Relaxed surfaces of SbBi3 (R-3m)

Miller indices refer to the conventional cell with roughly a = 9.0 Å, c = 11.9 Å. A slab's termination, or an adsorbate's site, needn't be the most stable one. Unless it was free, the lattice is the bulk crystal's, which may come from another functional.

A (10-11) slab (12 Bi and 4 Sb atoms), relaxed in r2SCAN+D4:
16
Lattice="6.5582 0 0 -0.4579 6.5422 0 0 0 24.4488" pbc="T T F"
Bi 1.442 1.655 7.448
Bi 4.55 4.988 7.448
Bi 4.452 1.964 7.552
Sb 0.926 5.252 7.583
Sb 4.74 1.695 10.508
Bi 1.146 1.949 10.51
Bi 4.236 5.263 10.51
Bi 1.205 4.992 10.558
Bi 1.406 1.706 13.938
Bi 4.437 1.978 13.891
Bi 4.497 5.02 13.938
Sb 0.902 5.274 13.941
Sb 4.716 1.718 16.865
Bi 1.191 5.005 16.897
Bi 1.092 1.981 17.001
Bi 4.2 5.315 17.001

A (10-10) slab (24 Bi and 8 Sb atoms), relaxed in r2SCAN+D4 with the first 12 atoms held:
32
Lattice="8.945 0 0 0 12.1263 0 0 0 24.8624" pbc="T T F"
Bi 2.268 9.306 11.122
Bi 6.677 9.306 11.122
Bi 2.204 2.82 11.158
Bi 6.741 2.82 11.158
Sb 0 1.261 12.431
Sb 0 6.823 12.431
Bi 4.472 6.862 12.394
Bi 4.472 1.222 12.468
Bi 2.204 5.264 13.704
Bi 6.741 5.264 13.704
Bi 2.268 10.905 13.741
Bi 6.677 10.905 13.741
Sb 0 3.479 7.282
Bi 4.472 3.544 7.297
Bi 2.195 1.75 8.289
Bi 6.75 1.75 8.289
Bi 2.279 7.377 8.54
Bi 6.666 7.377 8.54
Bi 0 5.548 9.476
Sb 4.472 5.597 9.462
Sb 4.472 11.126 10.196
Bi 0 11.202 10.188
Bi 0 9.008 14.675
Sb 4.472 9.084 14.666
Bi 0 2.536 15.386
Sb 4.472 2.487 15.4
Bi 2.279 0.707 16.322
Bi 6.666 0.707 16.322
Bi 2.195 6.334 16.573
Bi 6.75 6.334 16.573
Bi 4.472 4.54 17.566
Sb 0 4.605 17.58

A (10-14) slab (24 Bi and 8 Sb atoms), relaxed in r2SCAN+D4:
32
Lattice="8.945 0 0 0 11.0915 0 0 0 25.3724" pbc="T T F"
Bi 2.297 10.69 7.379
Bi 6.648 10.69 7.379
Bi 0 1.283 8.499
Sb 4.472 1.269 8.512
Bi 0 7.132 8.618
Sb 4.472 7.174 8.671
Bi 2.259 8.832 9.75
Bi 6.686 8.832 9.75
Bi 2.205 3.882 9.888
Bi 6.74 3.882 9.888
Sb 0 5.487 11.059
Bi 4.472 5.509 11.111
Bi 4.472 0.142 11.25
Sb 0 0.186 11.235
Bi 2.202 1.941 12.219
Bi 6.743 1.941 12.219
Bi 2.27 7.439 13.153
Bi 6.675 7.439 13.153
Bi 0 9.238 14.122
Sb 4.472 9.194 14.138
Bi 0 3.871 14.261
Sb 4.472 3.892 14.313
Bi 2.267 5.498 15.484
Bi 6.678 5.498 15.484
Bi 2.214 0.548 15.622
Bi 6.731 0.548 15.622
Sb 0 2.206 16.701
Bi 4.472 2.248 16.755
Sb 0 8.111 16.86
Bi 4.472 8.097 16.873
Bi 2.176 9.782 17.994
Bi 6.769 9.782 17.994

A (10-14) slab (36 Bi and 12 Sb atoms), relaxed in r2SCAN+D4:
48
Lattice="8.945 0 0 0 11.0915 0 0 0 31.0186" pbc="T T F"
Bi 2.3 10.724 7.443
Bi 6.645 10.724 7.443
Bi 0 1.284 8.577
Sb 4.472 1.279 8.581
Bi 0 7.131 8.695
Sb 4.472 7.178 8.734
Bi 2.261 8.833 9.817
Bi 6.684 8.833 9.817
Bi 2.2 3.828 9.939
Bi 6.745 3.828 9.939
Sb 0 5.435 11.11
Bi 4.472 5.454 11.15
Bi 4.472 0.106 11.345
Sb 0 0.151 11.342
Bi 2.204 1.913 12.314
Bi 6.741 1.913 12.314
Bi 2.273 7.491 13.053
Bi 6.672 7.491 13.053
Bi 0 9.222 14.105
Sb 4.472 9.176 14.113
Bi 0 3.908 14.298
Sb 4.472 3.938 14.345
Bi 2.266 5.577 15.449
Bi 6.679 5.577 15.449
Bi 2.207 0.467 15.57
Bi 6.738 0.467 15.57
Sb 0 2.106 16.673
Bi 4.472 2.136 16.72
Bi 4.472 7.914 16.914
Sb 0 7.96 16.905
Bi 2.2 9.645 17.965
Bi 6.745 9.645 17.965
Bi 2.269 4.131 18.704
Bi 6.676 4.131 18.704
Bi 0 5.937 19.673
Sb 4.472 5.893 19.677
Bi 0 0.589 19.868
Sb 4.472 0.609 19.908
Bi 2.272 2.216 21.079
Bi 6.673 2.216 21.079
Bi 2.212 8.303 21.202
Bi 6.733 8.303 21.202
Sb 0 9.957 22.284
Bi 4.472 10.004 22.324
Sb 0 4.765 22.438
Bi 4.472 4.76 22.441
Bi 2.173 6.411 23.576
Bi 6.772 6.411 23.576

A (10-14) slab (24 Bi and 8 Sb atoms), relaxed in r2SCAN+D4:
32
Lattice="8.945 0 0 0 11.0915 0 0 0 25.3321" pbc="T T F"
Bi 4.472 3.135 7.337
Sb 0 3.179 7.362
Bi 2.206 4.899 8.383
Bi 6.739 4.899 8.383
Bi 2.293 10.794 8.568
Bi 6.652 10.794 8.568
Bi 0 1.376 9.682
Sb 4.472 1.373 9.668
Bi 0 7.415 9.927
Sb 4.472 7.434 9.983
Bi 2.267 9.1 11.075
Bi 6.678 9.1 11.075
Bi 2.202 3.777 11.227
Bi 6.743 3.777 11.227
Sb 0 5.539 12.189
Bi 4.472 5.556 12.245
Bi 4.472 11.038 13.087
Sb 0 11.055 13.143
Bi 2.202 1.725 14.106
Bi 6.743 1.725 14.106
Bi 2.267 7.493 14.257
Bi 6.678 7.493 14.257
Sb 4.472 9.16 15.349
Bi 0 9.179 15.405
Bi 0 4.127 15.65
Sb 4.472 4.129 15.664
Bi 2.293 5.8 16.764
Bi 6.652 5.8 16.764
Bi 2.206 0.603 16.949
Bi 6.739 0.603 16.949
Sb 0 2.323 17.97
Bi 4.472 2.367 17.995

A (10-14) slab (36 Bi and 12 Sb atoms), relaxed in r2SCAN+D4:
48
Lattice="8.945 0 0 0 11.0915 0 0 0 30.9783" pbc="T T F"
Bi 4.472 3.144 7.409
Sb 0 3.186 7.424
Bi 2.202 4.92 8.392
Bi 6.743 4.92 8.392
Bi 2.294 10.786 8.626
Bi 6.651 10.786 8.626
Sb 4.472 1.348 9.745
Bi 0 1.353 9.761
Bi 0 7.32 10.01
Sb 4.472 7.344 10.051
Bi 2.27 9.033 11.107
Bi 6.675 9.033 11.107
Bi 2.204 3.749 11.27
Bi 6.741 3.749 11.27
Sb 0 5.471 12.307
Bi 4.472 5.498 12.355
Sb 0 0.021 13.022
Bi 4.472 11.09 12.988
Bi 2.199 1.742 14.034
Bi 6.746 1.742 14.034
Bi 2.27 7.544 14.265
Bi 6.675 7.544 14.265
Sb 4.472 9.226 15.314
Bi 0 9.247 15.362
Bi 0 4.01 15.616
Sb 4.472 4.031 15.664
Bi 2.27 5.714 16.713
Bi 6.675 5.714 16.713
Bi 2.199 0.424 16.945
Bi 6.746 0.424 16.945
Sb 0 2.145 17.956
Bi 4.472 2.168 17.991
Bi 4.472 7.759 18.624
Sb 0 7.787 18.672
Bi 2.204 9.508 19.708
Bi 6.741 9.508 19.708
Bi 2.27 4.225 19.871
Bi 6.675 4.225 19.871
Sb 4.472 5.914 20.928
Bi 0 5.938 20.968
Bi 0 0.814 21.217
Sb 4.472 0.818 21.233
Bi 2.294 2.471 22.352
Bi 6.651 2.471 22.352
Bi 2.202 8.338 22.586
Bi 6.743 8.338 22.586
Sb 0 10.072 23.555
Bi 4.472 10.114 23.57

A (10-11) slab (18 Bi and 6 Sb atoms), relaxed in r2SCAN+D4:
24
Lattice="6.5582 0 0 -0.4579 6.5422 0 0 0 31.07" pbc="T T F"
Bi 0.589 2.448 7.534
Bi 3.699 5.783 7.534
Sb 4.218 2.182 7.716
Bi 0.69 5.472 7.679
Bi 0.911 2.172 10.609
Bi 3.997 5.482 10.609
Sb 0.411 5.732 10.646
Bi 3.95 2.432 10.703
Sb 4.27 2.134 14.032
Bi 0.656 2.397 13.955
Bi 0.735 5.43 13.96
Bi 3.755 5.72 13.955
Sb 0.456 5.69 17.038
Bi 0.972 2.103 17.115
Bi 3.992 2.393 17.109
Bi 4.07 5.426 17.115
Sb 4.315 2.091 20.424
Bi 0.776 5.391 20.367
Bi 0.729 2.342 20.461
Bi 3.815 5.651 20.461
Bi 4.036 2.352 23.391
Sb 0.508 5.641 23.354
Bi 1.028 2.04 23.536
Bi 4.137 5.375 23.536

A (0001) slab (18 Bi and 6 Sb atoms), relaxed in r2SCAN+D4:
24
Lattice="8.945 0 0 -4.4725 7.7466 0 0 0 24.1428" pbc="T T F"
Sb 0 0 7.208
Bi 4.472 0.064 7.179
Bi 2.291 3.841 7.179
Bi 6.654 3.841 7.179
Bi 0 2.553 8.774
Sb 4.472 2.582 8.773
Bi -2.262 6.47 8.774
Bi 2.262 6.47 8.774
Bi 2.203 1.272 11.279
Bi 6.742 1.272 11.279
Sb 0 5.164 11.301
Bi 4.472 5.203 11.279
Sb 0 0 12.842
Bi -2.203 3.892 12.864
Bi 2.203 3.892 12.864
Bi 0 7.708 12.864
Bi 0 2.612 15.369
Sb 4.472 2.582 15.369
Bi -2.211 6.441 15.369
Bi 2.211 6.441 15.369
Sb 0 5.164 16.935
Bi 2.291 1.323 16.964
Bi 6.654 1.323 16.964
Bi 4.472 5.101 16.964

A (11-26) slab (54 Bi and 18 Sb atoms), relaxed in r2SCAN+D4:
72
Lattice="11.0915 0 0 3.8777 13.7113 0 0 0 30.6507" pbc="T T F"
Bi 4.034 5.177 7.65
Sb 11.546 11.991 7.69
Bi 9.833 9.709 8.149
Bi 7.725 2.607 8.311
Bi 2.537 2.667 8.265
Bi 4.041 9.38 8.318
Bi 0.071 0.108 9.094
Bi 5.956 0.292 9.073
Sb 7.622 6.904 9.18
Sb 2.423 7.115 9.234
Bi 11.282 4.351 9.745
Bi 6.007 4.561 9.898
Bi 7.743 11.24 9.939
Bi 13.472 11.378 9.931
Sb 9.56 2.092 10.565
Bi 5.966 8.885 10.623
Bi 11.105 8.925 10.852
Sb 3.632 2.087 10.951
Bi 9.457 6.469 11.443
Bi 5.832 13.444 11.447
Bi 11.177 13.302 11.826
Bi 3.726 6.457 11.883
Bi 1.833 4.126 12.335
Sb 9.437 10.976 12.391
Sb 3.823 10.708 12.927
Bi 7.479 3.914 12.965
Bi 5.675 1.559 13.535
Bi 13.127 8.449 13.48
Bi 11.109 1.341 13.661
Bi 7.513 8.154 13.697
Sb 5.796 5.868 14.444
Bi 13.236 12.683 14.378
Bi 7.358 12.628 14.502
Sb 10.983 5.773 14.637
Bi 5.746 10.204 15.215
Bi 9.422 3.397 15.298
Bi 3.381 3.339 15.353
Bi 10.934 10.243 15.436
Sb 1.82 0.963 16.014
Bi 9.322 7.819 16.149
Sb 7.007 0.868 16.207
Bi 3.445 7.764 16.272
Bi 1.694 5.395 16.99
Bi 9.168 12.293 16.954
Bi 7.128 5.178 17.115
Bi 3.554 11.999 17.17
Bi 5.324 2.822 17.686
Sb 12.858 9.739 17.724
Bi 10.97 2.61 18.316
Sb 7.244 9.471 18.259
Bi 9.078 0.279 18.768
Bi 5.504 7.145 18.825
Bi 3.347 0.267 19.207
Bi 10.849 7.003 19.203
Sb 9.171 4.649 19.7
Bi 5.576 11.522 19.799
Bi 10.715 11.563 20.028
Sb 3.243 4.644 20.085
Bi 3.209 9.069 20.72
Bi 8.937 9.207 20.711
Bi 6.796 2.175 20.753
Bi 1.521 2.385 20.906
Sb 14.258 13.333 21.417
Sb 9.059 13.543 21.471
Bi 6.847 6.444 21.577
Bi 12.732 6.628 21.557
Bi 5.078 4.129 22.339
Bi 12.64 11.067 22.333
Bi 10.266 4.069 22.385
Bi 6.848 10.738 22.501
Bi 8.769 1.559 23.001
Sb 5.135 8.457 22.96

A (02-21) slab (18 Bi and 6 Sb atoms), relaxed in r2SCAN+D4 with the first 8 atoms held:
24
Lattice="8.945 0 0 -4.4725 8.4866 0 0 0 23.6257" pbc="T T F"
Bi 4.472 3.454 10.92
Sb 0 3.48 10.967
Bi -2.204 7.681 10.972
Bi 2.204 7.681 10.972
Bi 0 0.318 12.706
Sb 4.472 0.292 12.659
Bi -2.204 4.578 12.653
Bi 2.204 4.578 12.653
Bi -2.285 4.432 7.125
Bi 2.285 4.432 7.125
Bi 0 0.049 7.159
Sb 4.472 0.148 7.174
Bi 2.265 1.525 8.639
Bi 6.68 1.525 8.639
Sb 4.472 5.752 8.648
Bi 0 5.79 8.677
Bi 0 6.469 14.948
Bi 2.208 2.248 14.987
Bi 6.737 2.248 14.987
Sb 4.472 6.507 14.978
Sb 0 3.625 16.451
Bi 4.472 3.724 16.467
Bi -2.285 7.827 16.501
Bi 2.285 7.827 16.501

A (12-32) slab (24 Bi and 8 Sb atoms), relaxed in r2SCAN+D4 with the first 12 atoms held:
32
Lattice="9.593 0 0 0.6261 11.0739 0 0 0 24.8853" pbc="T T F"
Bi 3.023 1.113 11.007
Sb 7.766 1.118 11.015
Bi 3.652 6.82 11.241
Sb 8.501 6.814 11.233
Bi 0.908 4.896 12.345
Bi 5.704 4.845 12.382
Bi 1.597 10.498 12.541
Bi 6.393 10.549 12.503
Bi 8.445 8.574 13.644
Sb 3.596 8.58 13.652
Sb 3.705 3.202 13.87
Bi 8.449 3.207 13.878
Bi 1.017 6.761 7.337
Bi 5.649 6.754 7.34
Bi 8.277 10.573 8.544
Sb 3.285 5.317 8.613
Sb 3.465 10.508 8.571
Bi 8.068 5.32 8.661
Bi 0.993 8.824 9.535
Bi 5.74 8.846 9.516
Bi 0.76 2.892 10.034
Bi 5.679 2.955 9.992
Bi 1.118 1.428 14.852
Bi 5.792 1.365 14.893
Bi 6.358 6.548 15.369
Bi 1.512 6.57 15.351
Bi 4.029 10.074 16.225
Bi 3.82 4.821 16.341
Sb 8.632 4.886 16.315
Sb 8.812 10.077 16.272
Bi 1.488 8.633 17.548
Bi 6.449 8.639 17.546

A (21-31) slab (36 Bi and 12 Sb atoms), relaxed in r2SCAN+D4:
48
Lattice="6.5582 0 0 1.3738 15.0058 0 0 0 30.2313" pbc="T T F"
Bi 5.683 2.264 7.425
Bi 5.982 9.689 7.48
Bi 3.027 10.052 7.457
Sb 2.009 2.387 7.554
Bi 2.57 7.166 8.698
Bi 3.583 14.72 8.744
Sb 6.205 7.155 8.941
Bi 6.573 14.6 9.002
Bi 6.408 11.454 10.033
Bi 5.402 3.739 10.11
Bi 2.416 4.101 10.05
Sb 2.768 11.249 10.156
Bi 2.884 8.544 11.496
Bi 1.923 0.978 11.551
Sb 5.533 1.104 11.62
Bi 5.906 8.451 11.643
Bi 3.254 13.15 12.95
Sb 2.228 5.427 13.039
Bi 5.874 5.585 12.981
Bi 6.242 12.91 13.046
Bi 2.319 2.778 14.427
Bi 5.304 2.521 14.539
Bi 2.683 10.055 14.468
Sb 6.331 10.287 14.502
Bi 2.628 7.152 15.692
Sb 2.974 14.392 15.73
Bi 5.613 6.896 15.804
Bi 6.622 14.624 15.763
Sb 5.704 4.246 17.193
Bi 3.063 11.77 17.185
Bi 2.058 4.088 17.25
Bi 6.051 11.53 17.282
Bi 2.026 1.223 18.588
Sb 2.399 8.569 18.612
Bi 5.048 1.13 18.735
Bi 6.009 8.696 18.681
Bi 2.53 5.935 20.122
Sb 6.538 13.431 20.075
Bi 5.516 5.573 20.181
Bi 2.898 13.225 20.199
Bi 2.733 10.079 21.23
Sb 1.727 2.518 21.29
Bi 5.362 2.507 21.533
Bi 5.722 9.96 21.487
Sb 5.923 7.287 22.677
Bi 2.249 7.41 22.806
Bi 6.279 14.627 22.775
Bi 3.324 14.99 22.751

A (11-26) slab (54 Bi and 18 Sb atoms), relaxed in r2SCAN+D4:
72
Lattice="11.0915 0 0 3.8777 13.7113 0 0 0 32.4211" pbc="T T F"
Sb 11.597 11.971 7.697
Bi 9.9 9.694 8.177
Bi 7.799 2.64 8.417
Bi 6.007 0.308 9.021
Bi 0.179 0.269 9.185
Sb 7.696 6.866 9.32
Bi 5.947 4.589 9.857
Bi 13.585 11.505 9.864
Bi 11.335 4.514 9.986
Bi 7.801 11.177 9.992
Bi 5.963 8.856 10.606
Sb 9.644 2.223 10.693
Bi 11.303 8.869 10.849
Sb 3.738 1.964 11.048
Bi 5.905 13.359 11.517
Bi 9.615 6.447 11.588
Bi 11.402 13.137 11.626
Bi 3.694 6.469 11.889
Sb 9.652 10.838 12.337
Bi 1.989 4.046 12.441
Bi 7.251 3.985 12.623
Sb 3.75 10.788 12.97
Bi 5.614 1.52 13.284
Bi 7.281 8.339 13.443
Bi 13.149 8.467 13.599
Bi 11.117 1.354 13.693
Sb 5.58 5.998 14.115
Bi 13.178 12.75 14.429
Bi 7.426 12.666 14.544
Sb 11.032 5.711 14.628
Bi 9.32 3.407 15.189
Bi 5.692 10.272 15.206
Bi 3.629 3.227 15.393
Bi 10.938 10.184 15.45
Sb 1.888 0.931 15.998
Bi 9.285 7.741 16.026
Sb 7.038 0.847 16.423
Bi 3.518 7.748 16.395
Bi 1.866 5.306 16.971
Bi 9.174 12.262 17.028
Bi 7.111 5.218 17.215
Bi 3.483 12.083 17.232
Sb 12.863 9.778 17.793
Bi 5.377 2.824 17.877
Bi 10.717 2.739 17.992
Sb 7.223 9.491 18.306
Bi 8.9 0.424 18.728
Bi 10.746 7.023 18.822
Bi 5.522 7.151 18.978
Bi 3.312 0.258 19.137
Sb 9.053 4.702 19.451
Bi 5.552 11.505 19.798
Bi 10.814 11.443 19.98
Sb 3.151 4.651 20.084
Bi 9.11 9.02 20.532
Bi 1.401 2.352 20.795
Bi 3.188 9.042 20.833
Bi 6.898 2.13 20.904
Sb 9.065 13.526 21.373
Bi 12.592 6.621 21.572
Sb 14.251 13.267 21.728
Bi 6.841 6.633 21.815
Bi 5.002 4.312 22.429
Bi 12.559 10.975 22.435
Bi 10.31 3.985 22.557
Bi 6.856 10.9 22.564
Sb 5.107 8.623 23.101
Bi 8.746 1.51 23.236
Bi 2.918 1.47 23.4
Bi 5.004 12.85 24.004
Bi 2.903 5.795 24.244
Sb 1.206 3.519 24.724
